Relaxed structures: In0.6875Ga0.3125As/In0.375Al0.625As0.5625P0.4375 on In0.5Al0.5As(001)

Each layer is strained to the substrate's lattice, and an alloy is one quasirandom cell.

Bulk In0.375Al0.625As0.5625P0.4375, strained in its (001) plane (10 Al, 9 As, 6 In and 7 P atoms), relaxed in r2SCAN+rVV10:
32
Lattice="8.3099 0 0 0 8.3099 0 0 0 11.1342" pbc="T T T"
Al 4.19 4.207 0.599
Al 8.27 4.166 0.623
Al 4.235 8.255 0.655
In 8.22 8.3 0.673
As 2.08 4.182 1.869
As 2.185 8.283 1.982
As 6.222 4.175 2.05
P 6.107 8.282 2.155
In 2.119 2.113 3.443
Al 6.191 2.05 3.396
In 2.107 6.195 3.525
Al 6.202 6.249 3.482
As 8.199 2.058 4.808
P 8.195 6.248 4.807
As 4.274 2.175 4.921
P 4.275 6.138 4.913
Al 4.24 4.205 6.308
In 8.229 4.201 6.317
In 4.189 8.269 6.348
In 8.277 8.26 6.365
As 2.193 4.176 7.707
P 6.112 4.177 7.768
P 2.088 8.292 7.818
P 6.224 8.296 7.874
Al 2.117 2.056 9.047
Al 6.195 2.105 9.018
Al 6.16 6.212 9.064
Al 2.157 6.256 9.096
As 8.291 2.17 10.321
As 8.291 6.14 10.315
As 4.181 2.061 10.445
P 4.185 6.247 10.434

A superlattice of the two layers (15 Al, 38 As, 6 Ga, 27 In and 10 P atoms), relaxed in r2SCAN:
96
Lattice="8.3099 0 0 0 8.3099 0 0 0 34.8025" pbc="T T T"
In 4.202 4.203 0.719
In 8.253 4.19 0.66
Ga 4.199 8.268 0.711
In 8.275 8.279 0.743
As 2.059 4.165 2.187
As 2.197 8.296 2.156
As 6.117 8.308 2.236
As 6.245 4.151 2.291
In 2.117 2.08 3.755
In 6.192 2.07 3.831
In 2.118 6.228 3.775
In 6.197 6.235 3.806
As 0.019 2.068 5.317
As 0.001 6.243 5.295
As 4.133 2.183 5.437
As 4.16 6.129 5.411
Ga 4.164 4.173 6.89
In 8.291 4.171 6.876
In 4.167 8.297 6.865
In 8.29 8.296 6.871
As 2.178 4.25 8.327
As 6.124 4.151 8.404
As 2.076 8.214 8.386
As 6.226 0.004 8.462
In 2.107 2.083 9.798
Ga 6.188 2.077 9.808
Ga 2.115 6.231 9.788
Ga 6.199 6.232 9.794
As 0.007 6.205 11.096
As 8.21 2.101 11.184
As 4.153 6.321 11.209
As 4.241 1.982 11.298
In 4.16 4.174 12.714
In 8.305 4.177 12.741
Ga 4.172 8.286 12.717
In 8.304 8.285 12.689
As 2.175 8.308 14.171
As 6.145 8.286 14.176
As 2.094 4.148 14.286
As 6.218 4.167 14.273
In 2.128 2.043 15.825
In 6.198 2.052 15.768
In 6.2 6.249 15.795
In 2.127 6.259 15.813
As 8.289 2.131 17.322
As 8.299 6.169 17.317
As 4.195 2.048 17.447
As 4.185 6.25 17.44
Al 4.201 4.156 18.742
Al 8.267 4.156 18.705
Al 4.24 8.295 18.814
In 8.232 8.298 18.826
As 2.07 4.167 19.974
As 2.191 8.29 20.129
As 6.241 4.165 20.168
P 6.116 8.288 20.296
Al 6.204 2.052 21.524
In 2.111 2.12 21.575
In 2.109 6.181 21.633
Al 6.206 6.244 21.599
As 8.199 2.057 22.938
P 8.199 6.245 22.916
As 4.278 2.178 23.031
P 4.276 6.134 23.02
Al 4.241 4.207 24.41
In 8.231 4.204 24.427
In 4.189 8.269 24.449
In 8.279 8.254 24.476
As 2.195 4.178 25.799
P 6.11 4.179 25.86
P 2.089 8.292 25.922
P 6.223 8.295 25.978
Al 2.116 2.063 27.137
Al 6.193 2.113 27.106
Al 6.158 6.206 27.152
Al 2.156 6.25 27.186
As 8.288 2.195 28.402
As 8.289 6.12 28.394
As 4.179 2.072 28.524
P 4.184 6.242 28.512
Al 4.184 4.212 29.817
Al 4.235 8.256 29.841
In 8.212 8.303 29.833
Al 8.266 4.17 29.871
As 2.092 4.191 31.11
As 2.169 8.285 31.123
As 6.196 4.183 31.286
P 6.119 8.286 31.316
Al 6.181 2.024 32.582
In 2.126 2.074 32.622
In 2.105 6.25 32.717
Al 6.194 6.293 32.681
As 8.199 2.053 33.966
P 8.191 6.261 33.993
As 4.267 1.987 34.111
P 4.266 6.333 34.109
